Relaxed structures from a DFT study of a single Ru adatom at a B step (with a triangular microfacet), with Al in every third site of its edge, of Ru(0001)

They can include metastable forms and reference structures, such as a clean host or a free molecule. Learned potentials proposed many of the starting structures, and made any amorphous part.

A clean slab (AlRu107, net moment 2.5 μB), relaxed in r2SCAN+rVV10 with the first 54 atoms held:
108
Lattice="8.0898 0 0 0 19.1606 0 0 0 24.7" pbc="T T F"
Ru 1.348 0.453 2
Ru 4.044 0.453 2
Ru 6.741 0.453 2
Ru 1.348 11.552 2.346
Ru 4.044 11.552 2.346
Ru 6.741 11.552 2.346
Ru -0.001 2.73 2.518
Ru 2.696 2.73 2.518
Ru 5.392 2.73 2.518
Ru -0.001 13.829 2.864
Ru 2.696 13.829 2.864
Ru 5.392 13.829 2.864
Ru 1.348 5.007 3.037
Ru 4.044 5.007 3.037
Ru 6.741 5.007 3.037
Ru 1.348 16.106 3.382
Ru 4.044 16.106 3.382
Ru 6.741 16.106 3.382
Ru -0.001 7.284 3.555
Ru 2.696 7.284 3.555
Ru 5.392 7.284 3.555
Ru -0.001 18.383 3.901
Ru 2.696 18.383 3.901
Ru 5.392 18.383 3.901
Ru 1.348 9.561 4.074
Ru 4.044 9.561 4.074
Ru 6.741 9.561 4.074
Ru 1.348 1.499 4.419
Ru 4.044 1.499 4.419
Ru 6.741 1.499 4.419
Ru -0.001 11.838 4.592
Ru 2.696 11.838 4.592
Ru 5.392 11.838 4.592
Ru -0.001 3.776 4.937
Ru 2.696 3.776 4.937
Ru 5.392 3.776 4.937
Ru 1.348 14.116 5.11
Ru 4.044 14.116 5.11
Ru 6.741 14.116 5.11
Ru 1.348 6.053 5.456
Ru 4.044 6.053 5.456
Ru 6.741 6.053 5.456
Ru -0.001 16.393 5.629
Ru 2.696 16.393 5.629
Ru 5.392 16.393 5.629
Ru -0.001 8.33 5.974
Ru 2.696 8.33 5.974
Ru 5.392 8.33 5.974
Ru 1.348 18.67 6.147
Ru 4.044 18.67 6.147
Ru 6.741 18.67 6.147
Ru 1.348 10.608 6.493
Ru 4.044 10.608 6.493
Ru 6.741 10.608 6.493
Ru 2.696 1.808 6.668
Ru 5.393 1.806 6.668
Ru 8.088 1.806 6.668
Ru 2.696 12.895 7.022
Ru 5.402 12.901 7.008
Ru 8.08 12.901 7.008
Ru 1.348 4.068 7.19
Ru 4.044 4.068 7.19
Ru 6.741 4.071 7.19
Ru 1.348 15.185 7.53
Ru 4.043 15.185 7.53
Ru 6.741 15.177 7.54
Ru 2.696 6.339 7.695
Ru 5.395 6.346 7.699
Ru 8.087 6.346 7.699
Ru 2.696 17.442 8.038
Ru 5.396 17.451 8.037
Ru 8.086 17.451 8.037
Ru 1.346 8.623 8.225
Ru 4.046 8.623 8.225
Ru 6.741 8.627 8.222
Ru 1.35 0.563 8.562
Ru 4.042 0.563 8.562
Ru 6.741 0.559 8.559
Ru 0.009 10.891 8.737
Ru 2.696 10.899 8.685
Ru 5.383 10.891 8.737
Ru 0.001 2.878 9.092
Ru 2.696 2.868 9.084
Ru 5.391 2.878 9.092
Ru 1.348 13.218 9.257
Ru 4.043 13.218 9.257
Ru 6.741 13.214 9.311
Ru 1.339 5.13 9.533
Ru 4.052 5.13 9.533
Ru 6.741 5.111 9.531
Ru 2.696 15.45 9.699
Ru 5.394 15.462 9.708
Ru 8.088 15.462 9.708
Ru 2.696 7.393 10.04
Ru 0.012 7.418 10.052
Ru 5.38 7.418 10.052
Ru 1.347 17.776 10.21
Ru 4.045 17.776 10.21
Ru 6.741 17.772 10.21
Ru 1.332 9.625 10.556
Ru 4.06 9.625 10.556
Ru 6.741 9.696 10.564
Ru 2.696 0.77 10.687
Ru 5.393 0.774 10.684
Ru 8.088 0.774 10.684
Ru 5.428 11.863 11.038
Ru 8.054 11.863 11.038
Al 2.696 11.876 11.104

A clean slab (AlRu107), relaxed in PBEsol with the first 54 atoms held:
108
Lattice="8.0733 0 0 0 19.1215 0 0 0 24.6496" pbc="T T F"
Ru 1.345 0.452 1.996
Ru 4.036 0.452 1.996
Ru 6.727 0.452 1.996
Ru 1.345 11.528 2.341
Ru 4.036 11.528 2.341
Ru 6.727 11.528 2.341
Ru -0.001 2.725 2.513
Ru 2.69 2.725 2.513
Ru 5.381 2.725 2.513
Ru -0.001 13.8 2.858
Ru 2.69 13.8 2.858
Ru 5.381 13.8 2.858
Ru 1.345 4.997 3.03
Ru 4.036 4.997 3.03
Ru 6.727 4.997 3.03
Ru 1.345 16.073 3.375
Ru 4.036 16.073 3.375
Ru 6.727 16.073 3.375
Ru -0.001 7.269 3.548
Ru 2.69 7.269 3.548
Ru 5.381 7.269 3.548
Ru -0.001 18.345 3.893
Ru 2.69 18.345 3.893
Ru 5.381 18.345 3.893
Ru 1.345 9.542 4.065
Ru 4.036 9.542 4.065
Ru 6.727 9.542 4.065
Ru 1.345 1.496 4.41
Ru 4.036 1.496 4.41
Ru 6.727 1.496 4.41
Ru -0.001 11.814 4.582
Ru 2.69 11.814 4.582
Ru 5.381 11.814 4.582
Ru -0.001 3.769 4.927
Ru 2.69 3.769 4.927
Ru 5.381 3.769 4.927
Ru 1.345 14.087 5.1
Ru 4.036 14.087 5.1
Ru 6.727 14.087 5.1
Ru 1.345 6.041 5.445
Ru 4.036 6.041 5.445
Ru 6.727 6.041 5.445
Ru -0.001 16.359 5.617
Ru 2.69 16.359 5.617
Ru 5.381 16.359 5.617
Ru -0.001 8.313 5.962
Ru 2.69 8.313 5.962
Ru 5.381 8.313 5.962
Ru 1.345 18.632 6.134
Ru 4.036 18.632 6.134
Ru 6.727 18.632 6.134
Ru 1.345 10.586 6.479
Ru 4.036 10.586 6.479
Ru 6.727 10.586 6.479
Ru 2.69 1.802 6.655
Ru 5.382 1.801 6.655
Ru 8.072 1.801 6.655
Ru 2.69 12.866 7.008
Ru 5.39 12.872 6.994
Ru 8.064 12.872 6.994
Ru 1.345 4.059 7.178
Ru 4.036 4.059 7.178
Ru 6.727 4.062 7.178
Ru 6.727 15.144 7.527
Ru 1.345 15.152 7.516
Ru 4.036 15.152 7.516
Ru 2.69 6.325 7.681
Ru 5.384 6.331 7.684
Ru 8.07 6.331 7.684
Ru 2.69 17.404 8.021
Ru 5.384 17.412 8.021
Ru 8.07 17.412 8.021
Ru 1.344 8.604 8.21
Ru 4.037 8.604 8.21
Ru 6.727 8.607 8.205
Ru 1.346 0.562 8.544
Ru 4.034 0.562 8.544
Ru 6.727 0.559 8.54
Ru 0.009 10.867 8.72
Ru 2.69 10.875 8.671
Ru 5.372 10.867 8.72
Ru 0 2.869 9.078
Ru 2.69 2.859 9.071
Ru 5.38 2.869 9.078
Ru 1.346 13.188 9.241
Ru 4.035 13.188 9.241
Ru 6.727 13.185 9.29
Ru 1.337 5.12 9.517
Ru 4.043 5.12 9.517
Ru 6.727 5.104 9.516
Ru 2.69 15.419 9.684
Ru 5.383 15.431 9.693
Ru 8.071 15.431 9.693
Ru 0.01 7.399 10.033
Ru 2.69 7.374 10.023
Ru 5.371 7.399 10.033
Ru 1.345 17.734 10.189
Ru 4.036 17.734 10.189
Ru 6.727 17.73 10.189
Ru 1.329 9.603 10.538
Ru 4.052 9.603 10.538
Ru 6.727 9.668 10.543
Ru 2.69 0.762 10.663
Ru 5.383 0.766 10.66
Ru 8.072 0.766 10.66
Ru 5.421 11.833 11.016
Ru 8.033 11.833 11.016
Al 2.69 11.848 11.089

A clean slab (AlRu107), relaxed in RPBE with the first 54 atoms held:
108
Lattice="8.2032 0 0 0 19.4292 0 0 0 25.0463" pbc="T T F"
Ru 1.367 0.46 2.028
Ru 4.101 0.46 2.028
Ru 6.835 0.46 2.028
Ru 1.367 11.714 2.379
Ru 4.101 11.714 2.379
Ru 6.835 11.714 2.379
Ru -0.001 2.769 2.554
Ru 2.734 2.769 2.554
Ru 5.468 2.769 2.554
Ru -0.001 14.023 2.904
Ru 2.734 14.023 2.904
Ru 5.468 14.023 2.904
Ru 1.367 5.077 3.079
Ru 4.101 5.077 3.079
Ru 6.835 5.077 3.079
Ru 1.367 16.331 3.43
Ru 4.101 16.331 3.43
Ru 6.835 16.331 3.43
Ru -0.001 7.386 3.605
Ru 2.734 7.386 3.605
Ru 5.468 7.386 3.605
Ru -0.001 18.64 3.955
Ru 2.734 18.64 3.955
Ru 5.468 18.64 3.955
Ru 1.367 9.695 4.131
Ru 4.101 9.695 4.131
Ru 6.835 9.695 4.131
Ru 1.367 1.52 4.481
Ru 4.101 1.52 4.481
Ru 6.835 1.52 4.481
Ru -0.001 12.005 4.656
Ru 2.734 12.005 4.656
Ru 5.468 12.005 4.656
Ru -0.001 3.829 5.007
Ru 2.734 3.829 5.007
Ru 5.468 3.829 5.007
Ru 1.367 14.313 5.182
Ru 4.101 14.313 5.182
Ru 6.835 14.313 5.182
Ru 1.367 6.138 5.532
Ru 4.101 6.138 5.532
Ru 6.835 6.138 5.532
Ru -0.001 16.622 5.707
Ru 2.734 16.622 5.707
Ru 5.468 16.622 5.707
Ru -0.001 8.447 6.058
Ru 2.734 8.447 6.058
Ru 5.468 8.447 6.058
Ru 1.367 18.931 6.233
Ru 4.101 18.931 6.233
Ru 6.835 18.931 6.233
Ru 1.367 10.756 6.584
Ru 4.101 10.756 6.584
Ru 6.835 10.756 6.584
Ru 2.734 1.832 6.76
Ru 5.469 1.83 6.76
Ru 8.202 1.83 6.76
Ru 2.734 13.074 7.119
Ru 5.478 13.081 7.104
Ru 8.193 13.081 7.104
Ru 1.367 4.125 7.291
Ru 4.101 4.125 7.291
Ru 6.835 4.128 7.291
Ru 1.367 15.397 7.636
Ru 4.1 15.397 7.636
Ru 6.835 15.388 7.646
Ru 2.734 6.428 7.802
Ru 5.471 6.435 7.806
Ru 8.2 6.435 7.806
Ru 2.734 17.686 8.149
Ru 5.471 17.695 8.148
Ru 8.199 17.695 8.148
Ru 1.366 8.744 8.342
Ru 4.102 8.744 8.342
Ru 6.835 8.747 8.338
Ru 1.368 0.572 8.684
Ru 4.099 0.572 8.684
Ru 6.835 0.569 8.68
Ru 2.734 11.049 8.803
Ru 0.009 11.043 8.861
Ru 5.459 11.043 8.861
Ru 0.001 2.917 9.213
Ru 2.734 2.906 9.204
Ru 5.467 2.917 9.213
Ru 1.366 13.402 9.383
Ru 4.101 13.402 9.383
Ru 6.835 13.397 9.44
Ru 1.358 5.203 9.662
Ru 4.109 5.203 9.662
Ru 6.835 5.185 9.661
Ru 2.734 15.666 9.832
Ru 5.47 15.679 9.84
Ru 8.201 15.679 9.84
Ru 0.012 7.522 10.19
Ru 2.734 7.496 10.179
Ru 5.456 7.522 10.19
Ru 1.366 18.022 10.349
Ru 4.101 18.022 10.349
Ru 6.835 18.019 10.349
Ru 1.351 9.759 10.705
Ru 4.116 9.759 10.705
Ru 6.835 9.831 10.711
Ru 2.734 0.77 10.837
Ru 5.469 0.774 10.834
Ru 8.202 0.774 10.834
Al 2.734 12.037 11.245
Ru 5.504 12.027 11.194
Ru 8.167 12.027 11.194
